Relaxed structures: Ca4N2ClI

In Ca4N2ClI, every Ca atom was replaced by Mg, Sr or Ba. Each began in the structure of Ca4N2ClI, and the atoms and the lattice relaxed within its symmetry.

Ca4N2ClI (R-3m), relaxed in r2SCAN (VASP):
{"group": "R-3m", "cell": {"a": 3.739, "c": 41.516}, "sites": [["Ca", "6c", 0, 0, 0.1175], ["Ca", "6c", 0, 0, 0.3925], ["Cl", "3b", 0, 0, 0.5], ["I", "3a", 0, 0, 0], ["N", "6c", 0, 0, 0.2449]]}

Mg4N2ClI (R-3m), unstable to distortion according to a learned potential, relaxed in PBEsol (VASP):
{"group": "R-3m", "cell": {"a": 3.396, "c": 37.381}, "sites": [["Cl", "3b", 0, 0, 0.5], ["I", "3a", 0, 0, 0], ["Mg", "6c", 0, 0, 0.1147], ["Mg", "6c", 0, 0, 0.3951], ["N", "6c", 0, 0, 0.2449]]}

Sr4N2ClI (R-3m), relaxed in PBEsol (VASP):
{"group": "R-3m", "cell": {"a": 3.911, "c": 44.005}, "sites": [["Cl", "3b", 0, 0, 0.5], ["I", "3a", 0, 0, 0], ["N", "6c", 0, 0, 0.2452], ["Sr", "6c", 0, 0, 0.1182], ["Sr", "6c", 0, 0, 0.3913]]}

Ba4N2ClI (R-3m), relaxed in PBEsol (VASP):
{"group": "R-3m", "cell": {"a": 4.091, "c": 47.31}, "sites": [["Ba", "6c", 0, 0, 0.1184], ["Ba", "6c", 0, 0, 0.3903], ["Cl", "3b", 0, 0, 0.5], ["I", "3a", 0, 0, 0], ["N", "6c", 0, 0, 0.2456]]}

Sr4N2ClI (R-3m), held on the lattice of Ca4N2ClI, relaxed in r2SCAN (VASP):
{"group": "R-3m", "cell": {"a": 3.739, "c": 41.517}, "sites": [["Cl", "3b", 0, 0, 0.5], ["I", "3a", 0, 0, 0], ["N", "6c", 0, 0, 0.2451], ["Sr", "6c", 0, 0, 0.1194], ["Sr", "6c", 0, 0, 0.3904]]}

Sr4N2ClI (R-3m), held on the lattice of Ca4N2ClI, relaxed in PBEsol (VASP):
{"group": "R-3m", "cell": {"a": 3.695, "c": 41.212}, "sites": [["Cl", "3b", 0, 0, 0.5], ["I", "3a", 0, 0, 0], ["N", "6c", 0, 0, 0.2451], ["Sr", "6c", 0, 0, 0.1195], ["Sr", "6c", 0, 0, 0.3901]]}
